Relaxed structures from a DFT study of the Σ43 (761)[-111] symmetric tilt grain boundary in fcc Al

They can include metastable forms and reference structures, such as a clean host or a free molecule. Learned potentials proposed many of the starting structures, and made any amorphous part.

The cleaved cell (Al130), relaxed in r2SCAN under constraints:
130
Lattice="6.9189 0 0 2.3063 10.6939 0 0 0 41.6348" pbc="T T F"
Al 6.917 8.855 6.572
Al 7 3.938 7.17
Al 2.296 2.35 7.407
Al 4.516 0.697 7.503
Al 2.289 9.727 7.723
Al 4.625 8.242 7.927
Al 6.958 6.535 8.019
Al 2.331 4.925 8.41
Al 4.637 3.358 8.464
Al 6.861 1.635 8.713
Al 2.254 0.101 9.005
Al 6.908 9.168 9.271
Al 2.304 7.496 9.359
Al 4.646 5.945 9.509
Al 6.921 4.273 9.893
Al 2.3 2.675 10.14
Al 4.592 1.087 10.29
Al 2.298 10.131 10.515
Al 4.609 8.526 10.712
Al 6.936 6.889 10.879
Al 2.326 5.281 11.149
Al 4.613 3.674 11.351
Al 6.914 2.047 11.57
Al 2.303 0.439 11.816
Al 6.914 9.521 12.016
Al 2.308 7.883 12.184
Al 4.631 6.261 12.381
Al 6.919 4.651 12.692
Al 2.306 3.04 12.936
Al 4.619 1.438 13.12
Al 2.306 10.525 13.313
Al 4.618 8.888 13.501
Al 6.927 7.267 13.689
Al 2.308 5.644 13.936
Al 4.609 4.036 14.22
Al 6.913 2.436 14.435
Al 2.309 0.816 14.636
Al 6.924 9.887 14.812
Al 2.321 8.268 14.971
Al 4.626 6.649 15.181
Al 6.899 5.028 15.56
Al 2.288 3.414 15.781
Al 4.603 1.809 15.978
Al 6.923 0.203 16.138
Al 4.627 9.272 16.292
Al 6.94 7.64 16.463
Al 2.307 6.01 16.664
Al 4.581 4.387 17.106
Al 6.899 2.796 17.318
Al 2.306 1.194 17.485
Al 6.932 10.277 17.631
Al 2.33 8.663 17.744
Al 4.64 7.008 17.917
Al 6.851 5.348 18.446
Al 2.258 3.742 18.67
Al 4.604 2.166 18.865
Al 6.929 0.583 18.996
Al 4.631 9.642 19.087
Al 6.958 7.997 19.192
Al 2.335 6.374 19.311
Al 4.499 4.655 20.101
Al 6.891 3.141 20.295
Al 2.306 1.516 20.405
Al 2.326 8.959 20.502
Al 6.928 10.593 20.47
Al 4.681 7.302 20.574
Al 6.919 0.771 21.886
Al 4.611 2.416 21.886
Al 2.219 3.91 21.886
Al 6.586 5.459 21.886
Al 2.306 6.569 21.886
Al 6.953 8.18 21.886
Al 4.618 9.818 21.886
Al 4.681 7.302 23.198
Al 2.326 8.959 23.27
Al 6.928 10.593 23.302
Al 2.306 1.516 23.367
Al 6.891 3.141 23.477
Al 4.499 4.655 23.671
Al 2.335 6.374 24.461
Al 6.958 7.997 24.58
Al 4.631 9.642 24.685
Al 6.929 0.583 24.776
Al 4.604 2.166 24.907
Al 2.258 3.742 25.102
Al 6.851 5.348 25.326
Al 4.64 7.008 25.855
Al 2.33 8.663 26.028
Al 6.932 10.277 26.141
Al 2.306 1.194 26.287
Al 6.899 2.796 26.454
Al 4.581 4.387 26.666
Al 2.307 6.01 27.108
Al 6.94 7.64 27.309
Al 4.627 9.272 27.48
Al 6.923 0.203 27.634
Al 4.603 1.809 27.794
Al 2.288 3.414 27.991
Al 6.899 5.028 28.212
Al 4.626 6.649 28.591
Al 2.321 8.268 28.801
Al 6.924 9.887 28.96
Al 2.309 0.81 29.132
Al 6.913 2.442 29.289
Al 4.598 4.034 29.528
Al 2.311 5.636 29.864
Al 6.935 7.269 30.105
Al 4.624 8.895 30.301
Al 2.3 10.51 30.467
Al 4.605 1.428 30.654
Al 2.293 3.041 30.853
Al 6.905 4.677 31.058
Al 4.631 6.278 31.345
Al 2.342 7.903 31.569
Al 6.909 9.503 31.818
Al 2.265 0.457 31.953
Al 6.906 2.069 32.081
Al 4.602 3.654 32.332
Al 2.288 5.304 32.646
Al 6.914 6.954 32.997
Al 4.659 8.569 33.167
Al 2.236 10.112 33.311
Al 4.562 1.015 33.505
Al 2.315 2.765 33.708
Al 6.911 4.321 33.799
Al 4.583 5.903 34.119
Al 2.362 7.531 34.279
Al 2.207 0.176 34.681
Al 6.892 1.761 34.803
Al 4.67 3.333 35.063
